Relaxed crystal structures

Zr8C7 (Fm-3m), relaxed in r2SCAN:
{"group": "Fm-3m", "cell": {"a": 9.42}, "sites": [["Zr", "24e", 0.2558, 0, 0], ["Zr", "8c", 0.25, 0.25, 0.25], ["C", "4b", 0.5, 0.5, 0.5], ["C", "24d", 0, 0.25, 0.25]]}

Sc2Zr6C7 (Fm-3m), relaxed in r2SCAN:
{"group": "Fm-3m", "cell": {"a": 9.396}, "sites": [["Zr", "24e", 0.2553, 0, 0], ["Sc", "8c", 0.25, 0.25, 0.25], ["C", "4b", 0.5, 0.5, 0.5], ["C", "24d", 0, 0.25, 0.25]]}

Zr27C26 (Fm-3m), relaxed in r2SCAN:
{"group": "Fm-3m", "cell": {"a": 14.141}, "sites": [["Zr", "24e", 0.1731, 0, 0], ["Zr", "32f", 0.1664, 0.1664, 0.1664], ["Zr", "48i", 0.5, 0.1667, 0.1667], ["Zr", "4b", 0.5, 0.5, 0.5], ["C", "48h", 0, 0.166, 0.166], ["C", "24e", 0.3315, 0, 0], ["C", "32f", 0.3334, 0.3334, 0.3334]]}

Y6Zr21C26 (Fm-3m), relaxed in r2SCAN:
{"group": "Fm-3m", "cell": {"a": 14.339}, "sites": [["Y", "24e", 0.1726, 0, 0], ["Zr", "32f", 0.1675, 0.1675, 0.1675], ["Zr", "48i", 0.5, 0.1662, 0.1662], ["Zr", "4b", 0.5, 0.5, 0.5], ["C", "48h", 0, 0.1706, 0.1706], ["C", "24e", 0.3373, 0, 0], ["C", "32f", 0.3333, 0.3333, 0.3333]]}

Y6Zr21C26 (Fm-3m), relaxed in PBEsol:
{"group": "Fm-3m", "cell": {"a": 14.2}, "sites": [["Y", "24e", 0.1721, 0, 0], ["Zr", "32f", 0.1676, 0.1676, 0.1676], ["Zr", "48i", 0.5, 0.166, 0.166], ["Zr", "4b", 0.5, 0.5, 0.5], ["C", "48h", 0, 0.1704, 0.1704], ["C", "24e", 0.3372, 0, 0], ["C", "32f", 0.3334, 0.3334, 0.3334]]}

La6Zr21C26 (Fm-3m), relaxed in r2SCAN:
{"group": "Fm-3m", "cell": {"a": 14.525}, "sites": [["La", "24e", 0.1673, 0, 0], ["Zr", "32f", 0.1702, 0.1702, 0.1702], ["Zr", "48i", 0.5, 0.1664, 0.1664], ["Zr", "4b", 0.5, 0.5, 0.5], ["C", "48h", 0, 0.1752, 0.1752], ["C", "24e", 0.3372, 0, 0], ["C", "32f", 0.3326, 0.3326, 0.3326]]}

Lu6Zr21C26 (Fm-3m), relaxed in r2SCAN:
{"group": "Fm-3m", "cell": {"a": 14.229}, "sites": [["Lu", "24e", 0.1727, 0, 0], ["Zr", "32f", 0.1666, 0.1666, 0.1666], ["Zr", "48i", 0.5, 0.1663, 0.1663], ["Zr", "4b", 0.5, 0.5, 0.5], ["C", "48h", 0, 0.1681, 0.1681], ["C", "24e", 0.3356, 0, 0], ["C", "32f", 0.3334, 0.3334, 0.3334]]}

Lu6Zr26C31 (Pm-3m), relaxed in r2SCAN:
{"group": "Pm-3m", "cell": {"a": 9.474}, "sites": [["Lu", "6e", 0.2587, 0, 0], ["Zr", "8g", 0.2503, 0.2503, 0.2503], ["Zr", "12h", 0.2508, 0.5, 0], ["Zr", "6f", 0.25, 0.5, 0.5], ["C", "3d", 0.5, 0, 0], ["C", "3c", 0, 0.5, 0.5], ["C", "1b", 0.5, 0.5, 0.5], ["C", "12i", 0, 0.2524, 0.2524], ["C", "12j", 0.5, 0.2505, 0.2505]]}

Mg6Zr21C26 (Fm-3m), relaxed in r2SCAN:
{"group": "Fm-3m", "cell": {"a": 14.109}, "sites": [["Mg", "24e", 0.1793, 0, 0], ["Zr", "32f", 0.1638, 0.1638, 0.1638], ["Zr", "48i", 0.5, 0.167, 0.167], ["Zr", "4b", 0.5, 0.5, 0.5], ["C", "48h", 0, 0.1684, 0.1684], ["C", "24e", 0.338, 0, 0], ["C", "32f", 0.3337, 0.3337, 0.3337]]}

Th6Zr21C26 (Fm-3m), relaxed in PBEsol:
{"group": "Fm-3m", "cell": {"a": 14.392}, "sites": [["Th", "24e", 0.1711, 0, 0], ["Zr", "32f", 0.1705, 0.1705, 0.1705], ["Zr", "48i", 0.5, 0.1663, 0.1663], ["Zr", "4b", 0.5, 0.5, 0.5], ["C", "48h", 0, 0.1731, 0.1731], ["C", "24e", 0.3358, 0, 0], ["C", "32f", 0.3331, 0.3331, 0.3331]]}

Sc6Zr21C26 (Fm-3m), relaxed in r2SCAN:
{"group": "Fm-3m", "cell": {"a": 14.117}, "sites": [["Sc", "24e", 0.1736, 0, 0], ["Zr", "32f", 0.1654, 0.1654, 0.1654], ["Zr", "48i", 0.5, 0.1666, 0.1666], ["Zr", "4b", 0.5, 0.5, 0.5], ["C", "48h", 0, 0.1661, 0.1661], ["C", "24e", 0.3343, 0, 0], ["C", "32f", 0.3335, 0.3335, 0.3335]]}

Lu6ThZr20C26 (Fm-3m), relaxed in r2SCAN:
{"group": "Fm-3m", "cell": {"a": 14.313}, "sites": [["Lu", "24e", 0.1709, 0, 0], ["Zr", "32f", 0.1668, 0.1668, 0.1668], ["Zr", "48i", 0.5, 0.1684, 0.1684], ["Th", "4b", 0.5, 0.5, 0.5], ["C", "48h", 0, 0.1682, 0.1682], ["C", "24e", 0.3287, 0, 0], ["C", "32f", 0.3332, 0.3332, 0.3332]]}

Lu6Zr21C26 (R-3m), relaxed in r2SCAN:
{"group": "R-3m", "cell": {"a": 10.066, "c": 24.674}, "sites": [["Zr", "18h", 0.1168, 0.8832, 0.0582], ["Lu", "18h", 0.7782, 0.2218, 0.0557], ["Zr", "18h", 0.4442, 0.5558, 0.0557], ["Zr", "18g", 0.333, 0, 0.5], ["Zr", "6c", 0, 0, 0.1655], ["Zr", "3b", 0, 0, 0.5], ["C", "18f", 0.3308, 0, 0], ["C", "6c", 0, 0, 0.3368], ["C", "18h", 0.2215, 0.7785, 0.1108], ["C", "18h", 0.5535, 0.4465, 0.113], ["C", "18h", 0.8913, 0.1087, 0.1111]]}

Lu6Zr21C26 (I4mm), relaxed in r2SCAN:
{"group": "I4mm", "cell": {"a": 10.057, "c": 14.245}, "sites": [["Zr", "2a", 0, 0, 0.175], ["Lu", "2a", 0, 0, 0.8244], ["Lu", "8c", 0.1713, 0.1713, -0.0027], ["Lu", "2a", 0, 0, 0.4972], ["Zr", "8d", 0.3325, 0, 0.1642], ["Zr", "8d", 0.3334, 0, 0.8305], ["Zr", "8d", 0.333, 0, 0.4976], ["Zr", "8c", 0.1674, 0.1674, 0.3319], ["Zr", "8c", 0.1661, 0.1661, 0.6635], ["C", "8d", 0.3363, 0, -0.0027], ["C", "8c", 0.1647, 0.1647, 0.1659], ["C", "8c", 0.1683, 0.1683, 0.8289], ["C", "2a", 0, 0, 0.3273], ["C", "2a", 0, 0, 0.664], ["C", "8c", 0.3328, 0.3328, -0.0029], ["C", "8d", 0.3334, 0, 0.3309], ["C", "8d", 0.3329, 0, 0.6639]]}
